Relaxed point defects in Ba3InScO5Cu2Te2 (Cmce)

Each is one defect in a periodic cell, named by the atoms that it adds and removes. Nearby atoms may have rearranged, and its site needn't be the most stable one. Unless it was free, the lattice is the bulk crystal's, which may come from another functional.

In in place of one Te atom (Ba24Cu16In9O40Sc8Te15, charge +1), loosely relaxed in r2SCAN:
112
Lattice="12.0574 0 0 0 0 12.0579 3.0144 -14.5724 0" pbc="T T T"
O 7.573 -9.567 0.036
O 10.532 -9.57 0.039
O 4.507 -9.519 0.04
O 13.6 -9.515 0.035
Cu 10.436 -0.004 0.045
Cu 4.707 -14.529 0.174
Cu 7.324 -14.493 0.216
Te 3.017 -13.055 1.499
Te 9.093 -13.09 1.511
Ba 6.04 -11.207 1.529
Ba 12.077 -11.206 1.528
Sc 9.053 -9.27 1.54
Sc 3.024 -9.214 1.534
O 3.018 -7.272 1.515
Ba 5.991 -7.253 1.521
O 9.042 -7.335 1.528
Ba 12.094 -7.26 1.522
In 9.031 -5.257 1.47
In 3.006 -5.125 1.472
Ba 6.032 -3.432 1.497
Ba 12.015 -3.436 1.484
In 3.006 -1.792 1.506
Te 8.998 -1.598 1.501
Cu 4.725 -14.503 2.829
Cu 7.354 -14.526 2.814
O 7.552 -9.576 3.022
O 10.562 -9.571 3.019
O 4.538 -9.51 3.013
O 13.58 -9.517 3.014
O 1.464 -5.116 3.044
O 7.545 -5.011 3.023
O 10.524 -5.028 3.022
Cu 10.483 -0.002 2.968
O 4.548 -5.111 3.055
Cu 7.615 -0.027 3.093
Te 5.889 -1.507 4.419
Te 12.171 -1.509 4.356
Te 6.058 -13.08 4.547
Te 12.101 -13.038 4.537
Ba 3.039 -11.205 4.495
Ba 9.058 -11.244 4.502
Sc 6.056 -9.267 4.508
Sc 12.059 -9.271 4.508
Ba 3.012 -7.255 4.48
Ba 9.048 -7.267 4.502
Ba 9.041 -3.313 4.544
O 6.104 -7.334 4.563
O 12.005 -7.337 4.564
In 6.043 -5.253 4.579
In 12.03 -5.255 4.573
Ba 3.006 -3.433 4.561
Cu 10.43 -14.568 5.895
Cu 4.429 -14.564 6.042
O 4.568 -9.564 5.999
O 7.529 -9.587 5.996
O 10.586 -9.583 6.001
O 13.548 -9.574 5.994
Cu 10.693 -0.01 5.975
O 1.514 -5.032 6.081
O 4.492 -5.036 6.082
O 7.557 -4.968 6.071
O 10.508 -4.98 6.063
Cu 4.566 -0.027 6.152
Te 3.023 -12.985 7.539
Te 9.095 -13.01 7.539
Ba 12.07 -11.254 7.525
Ba 6.05 -11.243 7.524
In 3.024 -9.351 7.503
In 9.052 -9.341 7.502
Ba 6.013 -7.33 7.549
O 9.034 -7.251 7.549
Ba 12.068 -7.334 7.544
Ba 12.031 -3.327 7.549
Te 2.968 -1.558 7.532
Te 9.031 -1.424 7.529
O 3.004 -7.27 7.56
Sc 3.001 -5.335 7.565
Sc 9.03 -5.304 7.562
Ba 6.015 -3.327 7.559
Cu 4.556 0.001 8.929
Cu 4.474 -14.569 9.011
O 4.539 -9.582 9.041
O 7.551 -9.589 9.045
O 10.553 -9.595 9.038
O 13.569 -9.586 9.045
O 1.48 -5.024 9.028
O 4.511 -5.033 9.035
O 7.527 -4.974 9.031
O 10.526 -4.976 9.031
Cu 13.636 -14.568 9.088
Cu 10.449 -14.566 9.191
Te 6.046 -13.058 10.529
Te 12.089 -12.993 10.541
O 6.079 -7.266 10.478
O 11.994 -7.27 10.468
Sc 6.031 -5.329 10.507
Sc 12.025 -5.333 10.503
Ba 2.992 -3.433 10.512
Ba 9.027 -3.331 10.519
Ba 3.033 -11.22 10.573
Ba 9.052 -11.247 10.575
In 6.043 -9.344 10.583
In 12.056 -9.348 10.581
Ba 3.01 -7.299 10.581
Ba 9.037 -7.331 10.551
Te 5.87 -1.504 10.665
Te 12.135 -1.467 10.68
Cu 7.611 -0.01 11.943
O 1.433 -5.115 11.989
O 4.565 -5.106 11.989
O 7.507 -5.037 12.014
O 10.546 -5.037 12.004

In in place of one Te atom (Ba24Cu16In9O40Sc8Te15, charge +3), loosely relaxed in r2SCAN:
112
Lattice="12.0574 0 0 0 0 12.0579 3.0144 -14.5724 0" pbc="T T T"
O 4.513 -9.571 0.037
O 7.566 -9.567 0.032
O 10.535 -9.538 0.035
O 13.606 -9.537 0.032
Cu 10.547 -0.003 0.04
Cu 4.574 -0.029 0.122
Te 3.043 -13.03 1.505
Te 9.089 -13.029 1.515
Ba 6.047 -11.214 1.528
Ba 12.077 -11.212 1.522
Sc 3.029 -9.262 1.536
Sc 9.051 -9.26 1.536
O 3.037 -7.326 1.526
Ba 6.035 -7.261 1.522
O 9.027 -7.328 1.523
Ba 12.05 -7.276 1.515
In 3.003 -5.244 1.469
In 9.031 -5.249 1.466
Ba 6.001 -3.372 1.494
Ba 12.045 -3.384 1.481
Te 2.971 -1.58 1.497
Te 9.017 -1.547 1.508
Cu 4.588 -0.051 2.917
O 4.538 -9.574 3.02
O 7.54 -9.568 3.023
O 10.564 -9.543 3.017
O 13.583 -9.546 3.02
O 1.497 -5.022 3.015
O 4.499 -5.019 3.023
O 7.515 -5.033 3.011
O 10.537 -5.036 3.015
Cu 1.441 -0.052 3.012
Cu 10.563 -0.008 2.97
Cu 7.536 -0.017 3.076
Te 6.049 -13.145 4.532
Te 12.089 -13.028 4.507
Ba 3.026 -11.207 4.499
Ba 9.064 -11.19 4.505
Sc 6.035 -9.255 4.501
Sc 12.072 -9.263 4.498
Ba 3.006 -7.273 4.488
O 6.003 -7.322 4.53
Ba 9.044 -7.253 4.496
O 12.085 -7.326 4.538
Ba 2.988 -3.358 4.509
Ba 9.016 -3.377 4.539
Te 5.996 -1.646 4.507
Te 12 -1.642 4.489
In 6.003 -5.244 4.564
In 12.05 -5.248 4.56
Cu 4.233 -14.461 5.734
Cu 7.871 -14.402 5.792
Cu 7.544 -0.02 5.892
O 4.561 -9.584 5.999
O 7.516 -9.567 5.998
O 10.59 -9.561 6.004
O 13.555 -9.586 5.996
Cu 10.511 -0.053 5.984
O 1.529 -4.969 6.074
O 4.464 -4.964 6.075
O 7.536 -5.033 6.07
O 10.51 -5.033 6.06
Te 3.035 -13.12 7.525
Ba 6.05 -11.211 7.527
Ba 12.076 -11.229 7.523
In 3.027 -9.338 7.499
In 9.049 -9.328 7.503
Ba 6.042 -7.317 7.546
Ba 12.038 -7.331 7.541
Ba 12.011 -3.368 7.539
Te 9.002 -1.536 7.531
In 2.966 -0.769 7.49
Te 9.098 -13.074 7.557
O 3.013 -7.267 7.557
O 9.029 -7.253 7.562
Sc 3 -5.346 7.561
Sc 9.027 -5.314 7.562
Ba 6.03 -3.362 7.554
O 4.535 -9.594 9.038
O 7.542 -9.581 9.045
O 10.56 -9.582 9.035
O 13.58 -9.597 9.037
O 1.506 -4.955 9.023
O 4.495 -4.96 9.03
O 7.514 -5.013 9.033
O 10.539 -5.023 9.033
Cu 10.502 -0.013 9.083
Cu 7.758 -14.473 9.21
Cu 7.599 -0.023 9.176
Cu 4.255 -14.386 9.357
O 5.998 -7.251 10.499
O 12.078 -7.257 10.48
Sc 6.01 -5.315 10.515
Sc 12.053 -5.32 10.505
Ba 3.003 -3.366 10.548
Ba 9.028 -3.378 10.522
Te 12.021 -1.622 10.544
Te 6.071 -13.105 10.561
Te 12.097 -12.99 10.567
Ba 3.026 -11.206 10.571
Ba 9.064 -11.21 10.572
In 6.036 -9.324 10.585
In 12.068 -9.337 10.58
Ba 3.006 -7.32 10.559
Ba 9.049 -7.305 10.55
Te 6.014 -1.578 10.577
O 1.477 -5.042 12.008
O 4.53 -5.023 12.011
O 7.492 -5.037 12.016
O 10.566 -5.05 12.007
Cu 1.444 -0.026 12.041
Cu 7.573 -0.001 12.008

In in place of one Te atom (Ba24Cu16In9O40Sc8Te15, charge -1), relaxed in r2SCAN:
112
Lattice="12.0574 0 0 0 0 12.0579 3.0144 -14.5724 0" pbc="T T T"
O 7.577 -9.565 0.041
O 10.531 -9.586 0.049
O 4.496 -9.491 0.053
O 13.594 -9.502 0.053
Cu 10.503 -0.006 0.073
Te 3.174 -13.215 1.518
Te 8.939 -13.208 1.528
Ba 6.029 -11.22 1.541
Ba 12.086 -11.237 1.541
Sc 9.049 -9.257 1.542
Sc 3.019 -9.147 1.54
O 9.053 -7.321 1.518
O 3.01 -7.199 1.509
Ba 5.971 -7.202 1.517
Ba 12.111 -7.198 1.518
In 9.036 -5.234 1.462
In 3.003 -4.981 1.465
Ba 6.002 -3.36 1.463
Ba 12.064 -3.357 1.501
In 2.995 -1.651 1.494
Te 9.025 -1.641 1.478
Cu 10.495 -0.011 2.931
O 7.554 -9.571 3.026
O 10.556 -9.581 3.02
O 4.523 -9.484 3.013
O 13.571 -9.495 3.013
O 7.531 -5.005 2.993
O 10.532 -5.01 3.007
Cu 7.644 -0.012 2.999
O 1.445 -5.119 3.063
O 4.561 -5.103 3.059
Cu 1.784 -0.195 3.236
Cu 4.287 -0.105 3.16
Te 12.105 -13.045 4.529
Ba 9.062 -11.266 4.498
Ba 3.021 -11.201 4.481
Sc 6.044 -9.257 4.503
Sc 12.052 -9.261 4.506
Ba 9.033 -7.277 4.51
Ba 3.018 -7.187 4.467
Ba 2.994 -3.347 4.536
Ba 9.027 -3.325 4.519
Te 6.024 -1.563 4.467
Te 12.007 -1.575 4.496
Te 6.025 -12.938 4.634
O 6.106 -7.324 4.552
O 11.98 -7.329 4.577
In 6.042 -5.236 4.57
In 12.025 -5.238 4.579
Cu 7.654 -14.561 6.003
Cu 10.497 -14.562 5.978
Cu 4.388 -14.546 5.98
O 7.529 -9.557 5.993
O 10.581 -9.589 5.998
O 13.531 -9.571 5.997
O 4.552 -9.526 6
Cu 13.676 -14.571 6.084
O 1.517 -5.029 6.084
O 4.486 -5.046 6.079
O 7.561 -4.994 6.063
O 10.501 -4.99 6.063
Ba 12.059 -11.255 7.536
Ba 6.04 -11.201 7.541
In 3.007 -9.339 7.508
In 9.054 -9.344 7.503
Ba 6.008 -7.314 7.543
O 9.063 -7.252 7.536
Ba 6.001 -3.328 7.539
Ba 12.051 -3.326 7.544
Te 2.993 -1.466 7.503
Te 9.02 -1.515 7.501
Te 3.025 -12.958 7.573
Te 9.071 -13.018 7.569
O 2.98 -7.26 7.557
Ba 12.067 -7.319 7.551
Sc 2.997 -5.324 7.563
Sc 9.037 -5.306 7.557
Cu 13.522 -14.551 9
O 10.551 -9.587 9.05
O 4.519 -9.537 9.048
O 1.485 -5.028 9.029
O 4.518 -5.04 9.024
O 7.533 -4.999 9.013
O 10.526 -4.987 9.023
Cu 10.598 -14.569 9.091
Cu 4.507 -14.54 9.087
Cu 7.493 -14.546 9.077
O 13.556 -9.579 9.052
O 7.564 -9.54 9.054
Te 6.04 -12.867 10.498
O 6.083 -7.265 10.493
Ba 9.032 -7.334 10.543
O 11.982 -7.262 10.488
Sc 6.038 -5.323 10.499
Sc 12.029 -5.318 10.504
Ba 3.009 -3.344 10.507
Ba 9.026 -3.336 10.511
Te 6.024 -1.533 10.525
Te 12.089 -12.998 10.594
Ba 9.062 -11.264 10.593
Ba 3.019 -11.21 10.61
In 6.036 -9.346 10.591
In 12.056 -9.337 10.594
Ba 3.018 -7.229 10.603
Te 12.029 -1.511 10.553
Cu 1.766 -0.108 11.834
Cu 4.275 -0.128 11.911
O 1.419 -5.102 11.968
O 4.585 -5.108 11.961
O 7.509 -5.025 12.006
O 10.561 -5.006 12.011
Cu 7.58 -0.007 12.051

In in place of one Te atom (Ba24Cu16In9O40Sc8Te15, charge +2, atomic moments summing to 0.5 μB), relaxed in r2SCAN:
112
Lattice="12.0574 0 0 0 0 12.0579 3.0144 -14.5724 0" pbc="T T T"
Cu 10.419 -14.568 0.07
O 7.533 -9.555 0.066
O 4.479 -9.541 0.068
O 10.504 -9.544 0.056
O 13.565 -9.534 0.065
Cu 1.372 -0.044 0.115
In 3.03 -5.239 1.449
In 9.062 -5.242 1.449
Ba 6.056 -3.367 1.438
Ba 12.089 -3.355 1.443
Te 3.071 -1.604 1.414
Te 9.101 -1.536 1.41
O 3.003 -7.321 1.544
Ba 6.038 -7.262 1.519
O 9.029 -7.324 1.532
Ba 12.064 -7.259 1.52
Te 2.96 -13.041 1.597
Te 8.997 -13.018 1.589
Ba 5.999 -11.203 1.587
Ba 12.028 -11.214 1.563
Sc 3 -9.258 1.56
Sc 9.028 -9.261 1.554
Cu 1.625 -0.021 2.868
Cu 7.664 -0.005 2.91
O 7.517 -9.567 3.049
O 13.551 -9.559 3.042
O 10.529 -9.545 3.042
O 1.523 -5.004 2.992
O 4.552 -5.029 2.978
O 7.559 -5.017 2.99
O 10.58 -5.022 2.986
Cu 4.46 -0.036 2.989
O 4.501 -9.561 3.055
Cu 10.413 0 3.083
Te 6.116 -1.633 4.411
Ba 2.985 -11.214 4.547
Ba 9.016 -11.189 4.549
Sc 6.014 -9.254 4.526
Sc 12.049 -9.265 4.515
Ba 3.021 -7.271 4.504
O 6.023 -7.323 4.511
O 12.075 -7.325 4.516
Ba 9.054 -7.245 4.504
In 6.05 -5.242 4.531
In 12.084 -5.245 4.536
Ba 3.062 -3.367 4.475
Ba 9.093 -3.357 4.501
Te 12.126 -1.537 4.469
Te 5.963 -13.18 4.638
Te 11.993 -13.018 4.582
Cu 7.924 -14.435 5.676
Cu 10.585 -0.002 5.939
O 4.532 -9.566 6.023
O 7.476 -9.567 6.031
O 13.508 -9.575 6.025
O 10.549 -9.544 6.023
O 1.568 -4.995 6.038
O 4.511 -5.034 6.039
O 7.589 -5.031 6.032
O 10.548 -5.042 6.044
Cu 4.202 -14.468 6.079
Cu 7.5 -0.02 6.068
In 3.151 -1.106 7.353
In 2.986 -9.356 7.527
In 9.009 -9.324 7.528
Ba 6.018 -7.329 7.545
Ba 12.042 -7.334 7.544
Sc 3.03 -5.341 7.535
Sc 9.052 -5.309 7.546
Ba 6.066 -3.373 7.496
Ba 12.073 -3.367 7.501
Te 9.099 -1.557 7.473
Te 8.941 -13.149 7.631
Te 2.895 -13.011 7.645
Ba 5.984 -11.244 7.573
Ba 11.992 -11.226 7.569
O 3.007 -7.271 7.557
O 9.03 -7.249 7.573
Cu 4.601 -14.474 8.988
O 1.53 -4.98 9.004
O 4.537 -4.995 9
O 7.547 -5.002 9.017
O 10.574 -5.016 9.012
Cu 7.69 -0.007 9.002
O 4.488 -9.579 9.076
O 7.507 -9.595 9.062
O 10.506 -9.573 9.071
O 13.53 -9.579 9.064
Cu 10.407 0.001 9.172
Cu 7.43 -14.486 9.307
Te 12.143 -1.532 10.435
Ba 3 -7.332 10.546
O 6.034 -7.258 10.496
Ba 9.03 -7.308 10.545
O 12.07 -7.253 10.5
Sc 6.038 -5.32 10.492
Sc 12.071 -5.314 10.496
Ba 3.045 -3.369 10.49
Ba 9.077 -3.359 10.489
Te 6.045 -1.527 10.455
Te 11.994 -13.016 10.648
Ba 2.966 -11.214 10.619
Ba 9.005 -11.228 10.611
In 6.005 -9.342 10.608
In 12.03 -9.335 10.604
Te 5.936 -13.014 10.696
O 1.505 -5.028 11.986
O 4.557 -5.039 11.986
O 7.53 -5.034 11.986
O 10.592 -5.03 11.993
Cu 10.689 -0.005 11.974
Cu 4.641 -0.007 12.054

In in place of one Te atom (Ba24Cu16In9O40Sc8Te15, charge -2, atomic moments summing to 0.6 μB), loosely relaxed in r2SCAN:
112
Lattice="12.0574 0 0 0 0 12.0579 3.0144 -14.5724 0" pbc="T T T"
Cu 10.585 -14.56 0.033
O 7.579 -9.558 0.04
O 10.529 -9.567 0.042
O 13.593 -9.473 0.049
Cu 13.532 -14.563 0.1
O 4.493 -9.475 0.053
Te 3.139 -13.135 1.524
Te 8.966 -13.145 1.529
Ba 6.026 -11.207 1.549
Ba 12.085 -11.212 1.538
Sc 9.05 -9.263 1.543
Sc 3.018 -9.143 1.543
O 9.054 -7.326 1.515
O 3.01 -7.193 1.511
Ba 5.965 -7.177 1.516
Ba 12.116 -7.173 1.52
In 9.035 -5.238 1.46
In 3.002 -4.946 1.463
Ba 6.011 -3.351 1.473
Ba 12.049 -3.345 1.484
In 2.996 -1.76 1.492
Te 9.02 -1.627 1.485
Cu 10.498 0.001 2.913
O 7.555 -9.556 3.033
O 10.556 -9.562 3.028
O 4.524 -9.467 3.019
O 13.572 -9.474 3.022
O 7.541 -5.031 3.002
O 10.526 -5.027 3.01
Cu 7.592 -0.001 2.985
O 1.442 -5.137 3.066
O 4.565 -5.127 3.065
Cu 4.31 -0.177 3.06
Cu 1.785 -0.22 3.153
Te 12.1 -13.059 4.544
Ba 9.06 -11.258 4.506
Ba 3.029 -11.197 4.493
Sc 6.044 -9.256 4.51
Sc 12.054 -9.257 4.51
Ba 9.037 -7.27 4.5
Ba 3.016 -7.168 4.46
Ba 3.001 -3.333 4.521
Ba 9.029 -3.332 4.52
Te 6.04 -1.571 4.479
Te 12.006 -1.573 4.482
Te 6.052 -12.958 4.586
O 6.109 -7.323 4.578
O 11.978 -7.327 4.598
In 6.043 -5.23 4.572
In 12.026 -5.232 4.578
Cu 4.405 -14.533 5.915
Cu 7.643 -14.56 5.979
Cu 10.486 -14.568 5.995
O 7.526 -9.557 6
O 10.585 -9.59 6.004
O 13.531 -9.574 6.003
O 4.56 -9.535 6.007
O 1.52 -5.019 6.084
O 4.487 -5.039 6.081
O 7.563 -5.001 6.064
O 10.503 -4.991 6.063
Cu 10.675 -0.009 6.086
Ba 12.064 -11.261 7.541
Ba 6.047 -11.226 7.541
In 3.01 -9.339 7.507
In 9.055 -9.348 7.504
O 2.983 -7.259 7.549
Ba 6.004 -7.318 7.548
O 9.066 -7.253 7.536
Ba 12.068 -7.314 7.546
Ba 6.011 -3.331 7.544
Ba 12.047 -3.319 7.543
Te 9.021 -1.538 7.487
Te 2.985 -1.448 7.499
Te 3.049 -12.987 7.584
Te 9.059 -13.012 7.572
Sc 3 -5.323 7.561
Sc 9.038 -5.303 7.556
Cu 13.506 -14.555 8.988
O 10.553 -9.587 9.047
O 13.554 -9.575 9.046
O 4.523 -9.543 9.04
O 7.562 -9.542 9.049
O 1.484 -5.029 9.021
O 4.52 -5.04 9.023
O 7.536 -5.005 9.012
O 10.527 -4.985 9.016
Cu 7.462 -14.502 9.095
Cu 7.595 0.001 9.061
Cu 4.57 -14.551 9.172
O 6.088 -7.272 10.478
O 11.972 -7.26 10.464
Sc 6.039 -5.328 10.498
Sc 12.028 -5.315 10.497
Ba 3.001 -3.338 10.511
Ba 9.024 -3.337 10.501
Te 6.031 -1.49 10.528
Te 11.992 -1.508 10.537
Te 12.084 -13.005 10.587
Te 6.033 -12.876 10.571
Ba 9.061 -11.262 10.586
Ba 3.013 -11.197 10.605
In 6.035 -9.355 10.59
In 12.057 -9.334 10.59
Ba 9.029 -7.333 10.55
Ba 3.021 -7.213 10.611
Cu 1.733 -0.19 11.929
O 1.416 -5.132 11.96
O 4.589 -5.131 11.955
O 7.514 -5.039 11.998
O 10.551 -5.027 11.998
Cu 4.261 -0.198 11.97

In in place of one Ba atom (Ba23Cu16In9O40Sc8Te16, charge +1), relaxed in r2SCAN:
112
Lattice="12.0574 0 0 0 0 12.0579 3.0144 -14.5724 0" pbc="T T T"
O 4.505 -9.523 0.044
O 7.566 -9.538 0.04
O 10.538 -9.549 0.044
O 13.605 -9.526 0.043
Cu 10.44 -0.003 0.024
Cu 1.641 -0.017 0.05
Cu 4.396 -0.021 0.134
Te 3.027 -13.056 1.474
Te 9.088 -13.054 1.48
Ba 6.039 -11.254 1.528
Ba 12.08 -11.252 1.549
Sc 3.025 -9.254 1.545
Sc 9.056 -9.267 1.536
Ba 6.068 -7.303 1.481
O 9.053 -7.322 1.532
Ba 12.029 -7.31 1.477
In 3.012 -5.207 1.485
In 9.039 -5.231 1.464
Ba 6.022 -3.309 1.471
Ba 12.04 -3.305 1.483
O 3.024 -7.299 1.604
Te 2.994 -1.651 1.599
Te 9.015 -1.524 1.585
Cu 4.563 -0.005 2.923
O 4.528 -9.574 3.02
O 7.547 -9.552 3.014
O 13.583 -9.57 3.026
O 10.571 -9.544 3.016
O 7.512 -5.021 2.993
O 10.567 -5.017 2.999
Cu 1.456 -0.005 3
O 1.626 -4.85 3.139
O 4.407 -4.856 3.136
Cu 10.778 -0.092 3.086
Cu 7.308 -0.1 3.156
Te 12.076 -13.218 4.515
Te 6.055 -13.11 4.523
Ba 3.02 -11.284 4.506
Ba 9.066 -11.245 4.502
Sc 6.039 -9.26 4.486
Sc 12.071 -9.241 4.489
Ba 3.025 -7.397 4.532
O 5.989 -7.308 4.47
Ba 9.044 -7.254 4.512
O 12.119 -7.292 4.479
In 6.032 -5.215 4.55
Ba 9.033 -3.315 4.527
Te 5.76 -1.736 4.524
Te 12.25 -1.727 4.535
In 12.051 -5.2 4.552
In 3.021 -3.855 4.575
Cu 7.311 -0.083 5.884
O 13.55 -9.558 5.983
O 4.552 -9.547 5.988
O 7.515 -9.539 5.985
O 10.593 -9.528 5.984
O 1.616 -4.905 5.971
O 4.404 -4.944 5.97
Cu 10.774 -0.1 5.966
Cu 4.472 -14.56 6.066
O 7.541 -5.037 6.069
O 10.531 -5.042 6.069
Cu 4.563 -0.01 6.148
Te 2.979 -1.658 7.429
Te 9.083 -13.028 7.548
Ba 6.037 -11.261 7.517
Ba 12.075 -11.266 7.493
In 3.018 -9.336 7.501
In 9.049 -9.349 7.494
O 2.999 -7.238 7.512
Te 9.008 -1.506 7.458
Te 3.024 -13.037 7.567
Ba 12.029 -7.354 7.578
Ba 6.054 -7.349 7.569
O 9.036 -7.258 7.56
Sc 3.003 -5.294 7.588
Sc 9.032 -5.314 7.57
Ba 6.018 -3.33 7.568
Ba 12.027 -3.325 7.569
Cu 4.396 -0.01 8.901
Cu 13.462 -14.558 9.008
O 7.534 -9.553 9.033
O 10.565 -9.565 9.024
O 13.571 -9.556 9.038
O 4.53 -9.545 9.035
O 1.488 -5.036 9.024
O 4.51 -5.036 9.027
O 7.525 -5.029 9.045
Cu 1.59 -0.074 8.998
O 10.532 -5.034 9.051
Cu 7.599 -0.004 9.099
Te 6.053 -13.038 10.535
Te 12.081 -12.944 10.543
O 6.028 -7.258 10.525
Ba 9.041 -7.311 10.536
O 12.044 -7.265 10.529
Sc 6.028 -5.317 10.524
Sc 12.036 -5.322 10.525
Ba 2.997 -3.318 10.546
Ba 9.026 -3.314 10.532
Te 5.981 -1.471 10.547
Ba 3.04 -11.241 10.561
Ba 9.042 -11.243 10.555
In 12.064 -9.362 10.583
In 6.035 -9.348 10.583
Ba 3.007 -7.321 10.552
Te 12.035 -1.476 10.552
O 1.462 -5.046 12.049
O 4.546 -5.04 12.042
O 7.505 -5.037 12.011
O 10.566 -5.03 12.012
Cu 7.643 0 11.995

In in place of one Ba atom (Ba23Cu16In9O40Sc8Te16, charge -1), relaxed in r2SCAN:
112
Lattice="12.0574 0 0 0 0 12.0579 3.0144 -14.5724 0" pbc="T T T"
O 7.58 -9.569 0.042
O 10.528 -9.573 0.045
O 4.507 -9.532 0.041
O 13.598 -9.527 0.038
Cu 4.425 -0.013 0.029
Te 3.041 -13.066 1.497
Te 9.072 -13.08 1.5
Ba 6.048 -11.243 1.53
Ba 12.072 -11.246 1.525
Sc 9.055 -9.262 1.539
Ba 6.021 -7.258 1.508
O 9.051 -7.318 1.526
Ba 12.076 -7.259 1.51
In 3.01 -5.242 1.466
In 9.039 -5.227 1.472
Ba 5.994 -3.333 1.469
Ba 12.068 -3.33 1.474
Te 2.992 -1.624 1.473
Te 9.012 -1.561 1.492
Sc 3.025 -9.272 1.552
O 3.02 -7.339 1.609
O 4.54 -9.574 3.017
O 7.553 -9.556 3.021
O 10.56 -9.564 3.019
O 13.573 -9.579 3.02
O 1.501 -5.007 3.015
O 4.516 -5.003 3.018
O 7.533 -5.015 3.017
O 10.543 -5.009 3.019
Cu 1.609 -0.037 3.007
Cu 4.458 -0.023 2.961
Cu 10.532 -0.005 2.982
Cu 7.568 -0.02 3.071
Te 6.063 -13.019 4.522
Te 12.088 -13.034 4.531
Ba 3.039 -11.255 4.503
Ba 9.05 -11.248 4.505
Sc 6.04 -9.262 4.494
Sc 12.069 -9.264 4.494
Ba 3.016 -7.251 4.517
O 6.027 -7.316 4.499
Ba 9.048 -7.256 4.513
O 12.072 -7.319 4.5
Ba 3.001 -3.312 4.533
Ba 9.035 -3.32 4.544
Te 5.999 -1.571 4.517
Te 12.047 -1.543 4.518
In 6.023 -5.221 4.56
In 12.053 -5.227 4.559
Cu 10.509 -14.567 5.97
O 4.564 -9.567 5.99
O 13.541 -9.581 5.989
O 7.521 -9.55 5.989
O 10.584 -9.547 5.991
Cu 1.548 0.001 6.028
O 1.522 -5.01 6.068
O 4.485 -5.019 6.063
O 7.556 -5.021 6.069
O 10.513 -5.029 6.065
Cu 4.484 -0.042 6.074
Cu 10.592 -0.007 6.064
Te 3.043 -13.005 7.544
Te 9.062 -13.033 7.537
Ba 6.048 -11.254 7.515
Ba 12.063 -11.257 7.526
In 3.021 -9.356 7.491
In 9.049 -9.344 7.5
O 3.008 -7.271 7.459
Ba 6.013 -7.314 7.562
O 9.037 -7.253 7.567
Ba 12.067 -7.317 7.562
Sc 3.004 -5.329 7.565
Sc 9.032 -5.307 7.57
Ba 5.994 -3.337 7.575
Ba 12.057 -3.336 7.574
Te 2.981 -1.569 7.573
Te 9.012 -1.501 7.554
Cu 7.501 -14.568 9.007
O 7.547 -9.587 9.041
O 10.553 -9.586 9.036
O 4.534 -9.541 9.038
O 13.568 -9.537 9.04
O 1.492 -5.157 9.037
O 4.516 -5.158 9.038
O 7.525 -5.008 9.041
O 10.538 -5.01 9.043
Cu 13.588 -14.567 9.091
Cu 1.501 -0.006 9.091
Cu 7.508 -0.008 9.178
Te 6.049 -12.976 10.545
Te 12.09 -12.947 10.543
O 6.117 -7.274 10.521
Ba 9.041 -7.32 10.546
O 11.957 -7.271 10.521
Sc 6.019 -5.331 10.524
Sc 12.05 -5.327 10.526
In 3.002 -3.601 10.489
Ba 9.025 -3.325 10.531
Ba 9.058 -11.267 10.561
Ba 3.028 -11.234 10.566
In 6.046 -9.358 10.589
In 12.053 -9.355 10.587
Ba 3.014 -7.285 10.552
Te 5.939 -1.555 10.562
Te 12.067 -1.56 10.562
Cu 7.575 -0.014 11.917
O 1.457 -5.188 12.04
O 4.554 -5.183 12.033
O 7.501 -5.02 12.025
O 10.567 -5.013 12.021
Cu 1.581 -0.008 12.012
Cu 10.508 -0.021 12.01
